Relaxed structures from a DFT study of HBr adsorbed on Ru(0001), with a quarter layer of O in hcp hollows (2×2)

They can include metastable forms and reference structures, such as a clean host or a free molecule. Learned potentials proposed many of the starting structures, and made any amorphous part.

A slab (BrHO4Ru64), relaxed in r2SCAN+rVV10 with the first 32 atoms held:
70
Lattice="10.788 0 0 -5.394 9.3427 0 0 0 24" pbc="T T F"
Ru 0 1.557 5
Ru 2.697 1.557 5
Ru 5.394 1.557 5
Ru 8.091 1.557 5
Ru -1.349 3.893 5
Ru 1.349 3.893 5
Ru 4.045 3.893 5
Ru 6.743 3.893 5
Ru -2.697 6.229 5
Ru 0 6.229 5
Ru 2.697 6.229 5
Ru 5.394 6.229 5
Ru -4.045 8.564 5
Ru -1.349 8.564 5
Ru 1.349 8.564 5
Ru 4.045 8.564 5
Ru 1.349 0.779 7.126
Ru 4.045 0.779 7.126
Ru 6.743 0.779 7.126
Ru 9.44 0.779 7.126
Ru 0 3.114 7.126
Ru 2.697 3.114 7.126
Ru 5.394 3.114 7.126
Ru 8.091 3.114 7.126
Ru -1.349 5.45 7.126
Ru 1.349 5.45 7.126
Ru 4.045 5.45 7.126
Ru 6.743 5.45 7.126
Ru -2.697 7.786 7.126
Ru 0 7.786 7.126
Ru 2.697 7.786 7.126
Ru 5.394 7.786 7.126
Ru 0.005 1.553 9.217
Ru 5.402 1.553 9.217
Ru -2.691 6.225 9.21
Ru 2.703 6.228 9.23
Ru 2.699 1.537 9.274
Ru 8.095 1.528 9.272
Ru -1.324 3.904 9.278
Ru 1.329 3.901 9.257
Ru 4.068 3.899 9.259
Ru 6.722 3.907 9.274
Ru -0.002 6.201 9.261
Ru 5.403 6.202 9.26
Ru -4.022 8.575 9.277
Ru -1.369 8.576 9.273
Ru 1.375 8.575 9.259
Ru 4.022 8.578 9.256
Ru 2.698 3.133 11.294
Ru 8.089 3.113 11.275
Ru 1.267 5.417 11.337
Ru 4.138 5.413 11.342
Ru 0.012 7.78 11.263
Ru 5.382 7.779 11.262
Ru 1.428 0.716 11.363
Ru 3.974 0.721 11.359
Ru 6.832 0.723 11.357
Ru 9.358 0.728 11.355
Ru -0.011 3.206 11.359
Ru 5.404 3.208 11.358
Ru -1.261 5.403 11.361
Ru 6.662 5.409 11.36
Ru -2.697 7.872 11.36
Ru 2.698 7.874 11.357
O -0.021 1.551 12.464
O 5.427 1.554 12.463
O -2.692 6.208 12.479
O 2.704 6.215 12.699
H 2.705 5.98 13.638
Br 2.696 3.163 13.763

A slab (BrHO4Ru64), relaxed in r2SCAN+rVV10 with the first 32 atoms held:
70
Lattice="10.788 0 0 -5.394 9.3427 0 0 0 24" pbc="T T F"
Ru 0 1.557 5
Ru 2.697 1.557 5
Ru 5.394 1.557 5
Ru 8.091 1.557 5
Ru -1.349 3.893 5
Ru 1.349 3.893 5
Ru 4.045 3.893 5
Ru 6.743 3.893 5
Ru -2.697 6.229 5
Ru 0 6.229 5
Ru 2.697 6.229 5
Ru 5.394 6.229 5
Ru -4.045 8.564 5
Ru -1.349 8.564 5
Ru 1.349 8.564 5
Ru 4.045 8.564 5
Ru 1.349 0.779 7.126
Ru 4.045 0.779 7.126
Ru 6.743 0.779 7.126
Ru 9.44 0.779 7.126
Ru 0 3.114 7.126
Ru 2.697 3.114 7.126
Ru 5.394 3.114 7.126
Ru 8.091 3.114 7.126
Ru -1.349 5.45 7.126
Ru 1.349 5.45 7.126
Ru 4.045 5.45 7.126
Ru 6.743 5.45 7.126
Ru -2.697 7.786 7.126
Ru 0 7.786 7.126
Ru 2.697 7.786 7.126
Ru 5.394 7.786 7.126
Ru 0.004 1.553 9.23
Ru 5.402 1.553 9.217
Ru -2.691 6.226 9.21
Ru 2.703 6.227 9.217
Ru 2.703 1.534 9.259
Ru 8.095 1.529 9.26
Ru -1.325 3.908 9.261
Ru 1.332 3.905 9.257
Ru 4.064 3.901 9.274
Ru 6.722 3.905 9.273
Ru 0.003 6.202 9.278
Ru 5.397 6.203 9.276
Ru -4.018 8.57 9.261
Ru -1.371 8.576 9.274
Ru 1.376 8.575 9.271
Ru 4.022 8.578 9.256
Ru 1.427 0.717 11.342
Ru 2.681 3.104 11.294
Ru 8.102 3.107 11.263
Ru -0.012 3.201 11.337
Ru 0.001 7.788 11.275
Ru 5.394 7.8 11.262
Ru 3.97 0.724 11.359
Ru 6.836 0.729 11.357
Ru 9.364 0.735 11.357
Ru 5.408 3.205 11.359
Ru -1.264 5.398 11.361
Ru 1.263 5.413 11.359
Ru 4.14 5.413 11.363
Ru 6.668 5.407 11.36
Ru -2.701 7.876 11.36
Ru 2.701 7.882 11.355
O 5.414 1.53 12.462
O -2.677 6.234 12.479
O 2.693 6.25 12.463
O 0.017 1.559 12.7
H 0.224 1.678 13.638
Br 2.656 3.093 13.763

A slab (BrHO4Ru64), relaxed in r2SCAN+rVV10 with the first 32 atoms held:
70
Lattice="10.788 0 0 -5.394 9.3427 0 0 0 24" pbc="T T F"
Ru 0 1.557 5
Ru 2.697 1.557 5
Ru 5.394 1.557 5
Ru 8.091 1.557 5
Ru -1.349 3.893 5
Ru 1.349 3.893 5
Ru 4.045 3.893 5
Ru 6.743 3.893 5
Ru -2.697 6.229 5
Ru 0 6.229 5
Ru 2.697 6.229 5
Ru 5.394 6.229 5
Ru -4.045 8.564 5
Ru -1.349 8.564 5
Ru 1.349 8.564 5
Ru 4.045 8.564 5
Ru 1.349 0.779 7.126
Ru 4.045 0.779 7.126
Ru 6.743 0.779 7.126
Ru 9.44 0.779 7.126
Ru 0 3.114 7.126
Ru 2.697 3.114 7.126
Ru 5.394 3.114 7.126
Ru 8.091 3.114 7.126
Ru -1.349 5.45 7.126
Ru 1.349 5.45 7.126
Ru 4.045 5.45 7.126
Ru 6.743 5.45 7.126
Ru -2.697 7.786 7.126
Ru 0 7.786 7.126
Ru 2.697 7.786 7.126
Ru 5.394 7.786 7.126
Ru 0.006 1.556 9.23
Ru 5.4 1.553 9.21
Ru -2.689 6.224 9.217
Ru 2.701 6.224 9.217
Ru 2.706 1.53 9.261
Ru 8.089 1.53 9.261
Ru -1.322 3.904 9.259
Ru 1.325 3.907 9.256
Ru 4.069 3.903 9.276
Ru 6.722 3.905 9.273
Ru 0.004 6.2 9.271
Ru 5.396 6.208 9.274
Ru -4.023 8.571 9.259
Ru -1.369 8.578 9.274
Ru 1.373 8.575 9.278
Ru 4.026 8.573 9.257
Ru 1.441 0.742 11.343
Ru 9.358 0.746 11.337
Ru 2.685 3.107 11.262
Ru 8.103 3.108 11.262
Ru -0.001 7.784 11.275
Ru 5.395 7.805 11.294
Ru 3.965 0.737 11.36
Ru 6.83 0.732 11.362
Ru 0.001 3.202 11.357
Ru 5.394 3.2 11.36
Ru -1.259 5.394 11.357
Ru 1.267 5.399 11.355
Ru 4.125 5.387 11.363
Ru 6.671 5.392 11.359
Ru -2.687 7.879 11.358
Ru 2.686 7.878 11.359
O 5.399 1.537 12.479
O -2.664 6.225 12.462
O 2.676 6.222 12.463
O 0.007 1.544 12.7
H 0.007 1.309 13.639
Br 5.392 7.828 13.763

A slab (BrHO4Ru64), relaxed in r2SCAN+rVV10 with the first 32 atoms held:
70
Lattice="10.788 0 0 -5.394 9.3427 0 0 0 24" pbc="T T F"
Ru 0 1.557 5
Ru 2.697 1.557 5
Ru 5.394 1.557 5
Ru 8.091 1.557 5
Ru -1.349 3.893 5
Ru 1.349 3.893 5
Ru 4.045 3.893 5
Ru 6.743 3.893 5
Ru -2.697 6.229 5
Ru 0 6.229 5
Ru 2.697 6.229 5
Ru 5.394 6.229 5
Ru -4.045 8.564 5
Ru -1.349 8.564 5
Ru 1.349 8.564 5
Ru 4.045 8.564 5
Ru 1.349 0.779 7.126
Ru 4.045 0.779 7.126
Ru 6.743 0.779 7.126
Ru 9.44 0.779 7.126
Ru 0 3.114 7.126
Ru 2.697 3.114 7.126
Ru 5.394 3.114 7.126
Ru 8.091 3.114 7.126
Ru -1.349 5.45 7.126
Ru 1.349 5.45 7.126
Ru 4.045 5.45 7.126
Ru 6.743 5.45 7.126
Ru -2.697 7.786 7.126
Ru 0 7.786 7.126
Ru 2.697 7.786 7.126
Ru 5.394 7.786 7.126
Ru 5.388 1.547 9.224
Ru 0.009 1.551 9.226
Ru -2.691 6.229 9.223
Ru 2.704 6.224 9.21
Ru 2.693 1.532 9.268
Ru 8.093 1.528 9.255
Ru -1.322 3.903 9.251
Ru 1.331 3.908 9.254
Ru 4.074 3.903 9.271
Ru 6.715 3.903 9.26
Ru 0.009 6.202 9.254
Ru 5.392 6.205 9.28
Ru -4.017 8.576 9.266
Ru -1.374 8.566 9.261
Ru 1.379 8.57 9.257
Ru 4.019 8.573 9.28
Ru 3.998 0.747 11.333
Ru 6.808 0.733 11.349
Ru 2.697 3.115 11.26
Ru 8.088 3.107 11.25
Ru -0.003 3.224 11.335
Ru -1.248 5.384 11.332
Ru 1.276 5.402 11.347
Ru 6.659 5.38 11.346
Ru 0.007 7.786 11.254
Ru 5.421 7.777 11.342
Ru 1.424 0.761 11.408
Ru 9.339 0.769 11.373
Ru 5.391 3.2 11.361
Ru 4.121 5.397 11.364
Ru -2.678 7.844 11.408
Ru 2.662 7.844 11.389
H 4.055 8.516 12.361
O 5.401 1.557 12.5
O -0.053 1.662 12.482
O -2.654 6.097 12.467
O 2.677 6.171 12.515
Br -4.039 8.511 13.49

A slab (BrHO4Ru64), relaxed in rev-vdW-DF2 with the first 32 atoms held:
70
Lattice="10.8452 0 0 -5.4226 9.3922 0 0 0 24.1272" pbc="T T F"
Ru 0 1.565 5.027
Ru 2.711 1.565 5.027
Ru 5.423 1.565 5.027
Ru 8.134 1.565 5.027
Ru -1.356 3.914 5.027
Ru 1.356 3.914 5.027
Ru 4.066 3.914 5.027
Ru 6.779 3.914 5.027
Ru -2.711 6.262 5.027
Ru 0 6.262 5.027
Ru 2.711 6.262 5.027
Ru 5.423 6.262 5.027
Ru -4.066 8.609 5.027
Ru -1.356 8.609 5.027
Ru 1.356 8.609 5.027
Ru 4.066 8.609 5.027
Ru 1.356 0.783 7.164
Ru 4.066 0.783 7.164
Ru 6.779 0.783 7.164
Ru 9.49 0.783 7.164
Ru 0 3.131 7.164
Ru 2.711 3.131 7.164
Ru 5.423 3.131 7.164
Ru 8.134 3.131 7.164
Ru -1.356 5.479 7.164
Ru 1.356 5.479 7.164
Ru 4.066 5.479 7.164
Ru 6.779 5.479 7.164
Ru -2.711 7.827 7.164
Ru 0 7.827 7.164
Ru 2.711 7.827 7.164
Ru 5.423 7.827 7.164
Ru 2.713 1.547 9.322
Ru 8.137 1.538 9.318
Ru 0.004 1.561 9.267
Ru 5.43 1.561 9.267
Ru -1.332 3.924 9.325
Ru 1.338 3.921 9.305
Ru 4.087 3.919 9.307
Ru 6.758 3.926 9.32
Ru -0.003 6.237 9.308
Ru 5.431 6.237 9.307
Ru -2.706 6.257 9.262
Ru 2.717 6.261 9.278
Ru -4.046 8.62 9.324
Ru -1.374 8.621 9.321
Ru 1.379 8.62 9.307
Ru 4.046 8.622 9.304
Ru 8.132 3.129 11.336
Ru 0.012 7.821 11.325
Ru 5.411 7.819 11.324
Ru 1.434 0.72 11.423
Ru 3.997 0.726 11.419
Ru 6.867 0.728 11.417
Ru 9.41 0.734 11.415
Ru 2.712 3.15 11.358
Ru -0.014 3.22 11.418
Ru 5.433 3.222 11.417
Ru -1.27 5.432 11.42
Ru 4.152 5.447 11.399
Ru 6.699 5.438 11.418
Ru 1.282 5.452 11.393
Ru -2.712 7.911 11.419
Ru 2.711 7.905 11.414
O -0.019 1.558 12.532
O 5.455 1.561 12.53
O -2.706 6.242 12.546
O 2.718 6.241 12.772
H 2.719 5.988 13.719
Br 2.712 3.183 13.833

A slab (BrHO4Ru64), relaxed in vdW-DF2 with the first 32 atoms held:
70
Lattice="11.1785 0 0 -5.5893 9.6809 0 0 0 24.8688" pbc="T T F"
Ru 0 1.613 5.181
Ru 2.795 1.613 5.181
Ru 5.589 1.613 5.181
Ru 8.384 1.613 5.181
Ru -1.398 4.034 5.181
Ru 1.398 4.034 5.181
Ru 4.191 4.034 5.181
Ru 6.987 4.034 5.181
Ru -2.795 6.455 5.181
Ru 0 6.455 5.181
Ru 2.795 6.455 5.181
Ru 5.589 6.455 5.181
Ru -4.191 8.874 5.181
Ru -1.398 8.874 5.181
Ru 1.398 8.874 5.181
Ru 4.191 8.874 5.181
Ru 1.398 0.807 7.384
Ru 4.191 0.807 7.384
Ru 6.987 0.807 7.384
Ru 9.782 0.807 7.384
Ru 0 3.227 7.384
Ru 2.795 3.227 7.384
Ru 5.589 3.227 7.384
Ru 8.384 3.227 7.384
Ru -1.398 5.647 7.384
Ru 1.398 5.647 7.384
Ru 4.191 5.647 7.384
Ru 6.987 5.647 7.384
Ru -2.795 8.068 7.384
Ru 0 8.068 7.384
Ru 2.795 8.068 7.384
Ru 5.589 8.068 7.384
Ru 0.006 1.61 9.542
Ru 5.595 1.61 9.542
Ru -2.789 6.452 9.54
Ru 2.801 6.452 9.542
Ru 2.799 1.583 9.617
Ru 8.389 1.579 9.61
Ru -1.366 4.047 9.609
Ru 1.371 4.048 9.608
Ru 4.221 4.044 9.612
Ru 6.958 4.051 9.604
Ru 0.003 6.422 9.605
Ru 5.595 6.422 9.606
Ru -4.161 8.89 9.61
Ru -1.426 8.893 9.605
Ru 1.43 8.886 9.608
Ru 4.162 8.89 9.604
Ru 2.793 3.235 11.71
Ru 8.383 3.226 11.668
Ru 0.001 8.069 11.667
Ru 5.587 8.069 11.667
Ru 1.49 0.741 11.775
Ru 4.109 0.746 11.772
Ru 7.087 0.747 11.781
Ru 9.691 0.753 11.779
Ru -0.013 3.33 11.768
Ru 5.603 3.331 11.768
Ru -1.3 5.593 11.777
Ru 1.303 5.61 11.76
Ru 4.297 5.604 11.762
Ru 6.899 5.6 11.775
Ru -2.795 8.167 11.777
Ru 2.794 8.164 11.786
O 0.007 1.612 12.897
O 5.596 1.613 12.896
O -2.787 6.448 12.904
O 2.802 6.427 12.929
Br 2.799 3.38 14.616
H 2.796 4.832 14.603

A slab (BrHO4Ru64), relaxed in RPBE with the first 32 atoms held:
70
Lattice="10.939 0 0 -5.4695 9.4735 0 0 0 24.336" pbc="T T F"
Ru 0 1.579 5.07
Ru 2.735 1.579 5.07
Ru 5.47 1.579 5.07
Ru 8.204 1.579 5.07
Ru -1.368 3.947 5.07
Ru 1.368 3.947 5.07
Ru 4.102 3.947 5.07
Ru 6.837 3.947 5.07
Ru -2.735 6.316 5.07
Ru 0 6.316 5.07
Ru 2.735 6.316 5.07
Ru 5.469 6.316 5.07
Ru -4.102 8.684 5.07
Ru -1.368 8.684 5.07
Ru 1.368 8.684 5.07
Ru 4.102 8.684 5.07
Ru 1.368 0.79 7.226
Ru 4.102 0.79 7.226
Ru 6.837 0.79 7.226
Ru 9.572 0.79 7.226
Ru 0 3.158 7.226
Ru 2.735 3.158 7.226
Ru 5.469 3.158 7.226
Ru 8.204 3.158 7.226
Ru -1.368 5.526 7.226
Ru 1.368 5.526 7.226
Ru 4.102 5.526 7.226
Ru 6.837 5.526 7.226
Ru -2.735 7.895 7.226
Ru 0 7.895 7.226
Ru 2.735 7.895 7.226
Ru 5.47 7.895 7.226
Ru 0.007 1.576 9.341
Ru 5.476 1.576 9.34
Ru -2.729 6.313 9.34
Ru 2.741 6.313 9.341
Ru 8.209 1.548 9.401
Ru 2.739 1.552 9.411
Ru -1.339 3.959 9.402
Ru 1.344 3.96 9.405
Ru 4.127 3.956 9.408
Ru 6.81 3.963 9.399
Ru 0.003 6.286 9.4
Ru 5.475 6.286 9.4
Ru -4.074 8.697 9.403
Ru -1.394 8.701 9.399
Ru 1.397 8.695 9.399
Ru 4.075 8.699 9.397
Ru 8.203 3.158 11.419
Ru 0 7.895 11.418
Ru 5.468 7.895 11.418
Ru 1.445 0.731 11.517
Ru 4.032 0.736 11.515
Ru 6.924 0.738 11.518
Ru 9.492 0.743 11.518
Ru -0.013 3.246 11.512
Ru 2.734 3.166 11.472
Ru 5.482 3.247 11.512
Ru -1.283 5.479 11.519
Ru 1.286 5.495 11.507
Ru 4.192 5.49 11.508
Ru 6.76 5.485 11.518
Ru -2.736 7.98 11.519
Ru 2.734 7.979 11.522
O -0.001 1.572 12.662
O 5.482 1.574 12.661
O -2.729 6.31 12.669
O 2.741 6.302 12.692
Br 2.734 3.237 14.266
H 2.735 4.682 14.349

A slab (BrHO4Ru64), relaxed in rev-vdW-DF2 with the first 32 atoms held:
70
Lattice="10.8452 0 0 -5.4226 9.3922 0 0 0 24.1272" pbc="T T F"
Ru 0 1.565 5.027
Ru 2.711 1.565 5.027
Ru 5.423 1.565 5.027
Ru 8.134 1.565 5.027
Ru -1.356 3.914 5.027
Ru 1.356 3.914 5.027
Ru 4.066 3.914 5.027
Ru 6.779 3.914 5.027
Ru -2.711 6.262 5.027
Ru 0 6.262 5.027
Ru 2.711 6.262 5.027
Ru 5.423 6.262 5.027
Ru -4.066 8.609 5.027
Ru -1.356 8.609 5.027
Ru 1.356 8.609 5.027
Ru 4.066 8.609 5.027
Ru 1.356 0.783 7.164
Ru 4.066 0.783 7.164
Ru 6.779 0.783 7.164
Ru 9.49 0.783 7.164
Ru 0 3.131 7.164
Ru 2.711 3.131 7.164
Ru 5.423 3.131 7.164
Ru 8.134 3.131 7.164
Ru -1.356 5.479 7.164
Ru 1.356 5.479 7.164
Ru 4.066 5.479 7.164
Ru 6.779 5.479 7.164
Ru -2.711 7.827 7.164
Ru 0 7.827 7.164
Ru 2.711 7.827 7.164
Ru 5.423 7.827 7.164
Ru 2.715 1.544 9.324
Ru 8.137 1.536 9.3
Ru 0.003 1.561 9.285
Ru 5.428 1.565 9.284
Ru -1.326 3.926 9.306
Ru 1.334 3.925 9.312
Ru 4.091 3.924 9.311
Ru 6.754 3.931 9.304
Ru 0.006 6.236 9.307
Ru 5.43 6.236 9.309
Ru -2.706 6.259 9.279
Ru 2.717 6.258 9.261
Ru -4.043 8.616 9.321
Ru -1.377 8.621 9.312
Ru 1.382 8.619 9.32
Ru 4.046 8.618 9.302
Ru 8.133 3.126 11.314
Ru 2.71 3.158 11.327
Ru 0.004 7.806 11.346
Ru 5.394 7.818 11.322
Ru 9.41 0.739 11.405
Ru 1.395 0.756 11.431
Ru 4.026 0.765 11.43
Ru 6.867 0.754 11.443
Ru -0.007 3.229 11.412
Ru 5.423 3.236 11.408
Ru -1.262 5.429 11.411
Ru 1.284 5.434 11.417
Ru 4.154 5.428 11.411
Ru 6.698 5.431 11.409
Ru -2.71 7.869 11.43
Ru 2.731 7.895 11.454
H 1.29 8.537 12.481
O -0.063 1.605 12.552
O 5.467 1.644 12.558
O -2.704 6.181 12.55
O 2.745 6.204 12.575
Br -2.706 9.382 13.549

A slab (BrHO4Ru64), relaxed in vdW-DF2 with the first 32 atoms held:
70
Lattice="11.1785 0 0 -5.5893 9.6809 0 0 0 24.8688" pbc="T T F"
Ru 0 1.613 5.181
Ru 2.795 1.613 5.181
Ru 5.589 1.613 5.181
Ru 8.384 1.613 5.181
Ru -1.398 4.034 5.181
Ru 1.398 4.034 5.181
Ru 4.191 4.034 5.181
Ru 6.987 4.034 5.181
Ru -2.795 6.455 5.181
Ru 0 6.455 5.181
Ru 2.795 6.455 5.181
Ru 5.589 6.455 5.181
Ru -4.191 8.874 5.181
Ru -1.398 8.874 5.181
Ru 1.398 8.874 5.181
Ru 4.191 8.874 5.181
Ru 1.398 0.807 7.384
Ru 4.191 0.807 7.384
Ru 6.987 0.807 7.384
Ru 9.782 0.807 7.384
Ru 0 3.227 7.384
Ru 2.795 3.227 7.384
Ru 5.589 3.227 7.384
Ru 8.384 3.227 7.384
Ru -1.398 5.647 7.384
Ru 1.398 5.647 7.384
Ru 4.191 5.647 7.384
Ru 6.987 5.647 7.384
Ru -2.795 8.068 7.384
Ru 0 8.068 7.384
Ru 2.795 8.068 7.384
Ru 5.589 8.068 7.384
Ru 2.801 6.451 9.538
Ru 0.006 1.608 9.569
Ru 2.798 1.587 9.611
Ru 5.59 1.61 9.568
Ru 8.386 1.579 9.587
Ru -1.363 4.048 9.593
Ru 1.37 4.049 9.6
Ru 4.222 4.048 9.6
Ru 6.958 4.054 9.591
Ru 0.007 6.421 9.598
Ru 5.595 6.422 9.598
Ru -2.789 6.457 9.562
Ru -4.165 8.882 9.609
Ru -1.423 8.888 9.6
Ru 1.43 8.885 9.609
Ru 4.163 8.884 9.589
Ru 8.382 3.22 11.651
Ru 2.792 3.254 11.664
Ru 0.001 8.043 11.69
Ru 5.557 8.059 11.659
Ru 1.449 0.771 11.78
Ru 4.138 0.785 11.779
Ru 7.092 0.775 11.8
Ru 9.688 0.755 11.757
Ru -0.008 3.342 11.766
Ru 5.591 3.35 11.762
Ru -1.288 5.589 11.767
Ru 1.314 5.592 11.772
Ru 4.293 5.588 11.768
Ru 6.894 5.592 11.764
Ru -2.792 8.124 11.779
Ru 2.818 8.151 11.815
H 1.309 8.78 12.815
O -0.062 1.652 12.89
O 5.632 1.694 12.897
O -2.784 6.375 12.89
O 2.831 6.392 12.92
Br -2.791 9.67 14.037

A slab (BrHO4Ru64), relaxed in RPBE with the first 32 atoms held:
70
Lattice="10.939 0 0 -5.4695 9.4735 0 0 0 24.336" pbc="T T F"
Ru 0 1.579 5.07
Ru 2.735 1.579 5.07
Ru 5.47 1.579 5.07
Ru 8.204 1.579 5.07
Ru -1.368 3.947 5.07
Ru 1.368 3.947 5.07
Ru 4.102 3.947 5.07
Ru 6.837 3.947 5.07
Ru -2.735 6.316 5.07
Ru 0 6.316 5.07
Ru 2.735 6.316 5.07
Ru 5.469 6.316 5.07
Ru -4.102 8.684 5.07
Ru -1.368 8.684 5.07
Ru 1.368 8.684 5.07
Ru 4.102 8.684 5.07
Ru 1.368 0.79 7.226
Ru 4.102 0.79 7.226
Ru 6.837 0.79 7.226
Ru 9.572 0.79 7.226
Ru 0 3.158 7.226
Ru 2.735 3.158 7.226
Ru 5.469 3.158 7.226
Ru 8.204 3.158 7.226
Ru -1.368 5.526 7.226
Ru 1.368 5.526 7.226
Ru 4.102 5.526 7.226
Ru 6.837 5.526 7.226
Ru -2.735 7.895 7.226
Ru 0 7.895 7.226
Ru 2.735 7.895 7.226
Ru 5.47 7.895 7.226
Ru 2.741 6.312 9.336
Ru 8.208 1.547 9.38
Ru 0.005 1.574 9.363
Ru 2.738 1.553 9.409
Ru 5.473 1.577 9.361
Ru -1.335 3.961 9.387
Ru 1.343 3.961 9.394
Ru 4.13 3.96 9.393
Ru 6.81 3.967 9.385
Ru -2.73 6.315 9.357
Ru 0.008 6.287 9.39
Ru 5.476 6.287 9.391
Ru -4.075 8.693 9.406
Ru -1.392 8.698 9.398
Ru 1.397 8.695 9.402
Ru 4.077 8.694 9.383
Ru 2.733 3.186 11.417
Ru 8.203 3.152 11.403
Ru 0.006 7.874 11.438
Ru 5.439 7.886 11.412
Ru 9.49 0.746 11.5
Ru 1.407 0.762 11.534
Ru 4.06 0.772 11.533
Ru 6.926 0.762 11.542
Ru -0.009 3.259 11.507
Ru 5.471 3.266 11.503
Ru -1.272 5.475 11.507
Ru 1.294 5.48 11.514
Ru 4.19 5.475 11.509
Ru 6.755 5.476 11.505
Ru -2.733 7.938 11.533
Ru 2.753 7.963 11.554
H 1.316 8.621 12.559
O -0.069 1.621 12.658
O 5.517 1.664 12.665
O -2.728 6.229 12.656
O 2.77 6.255 12.685
Br -2.733 9.465 13.688
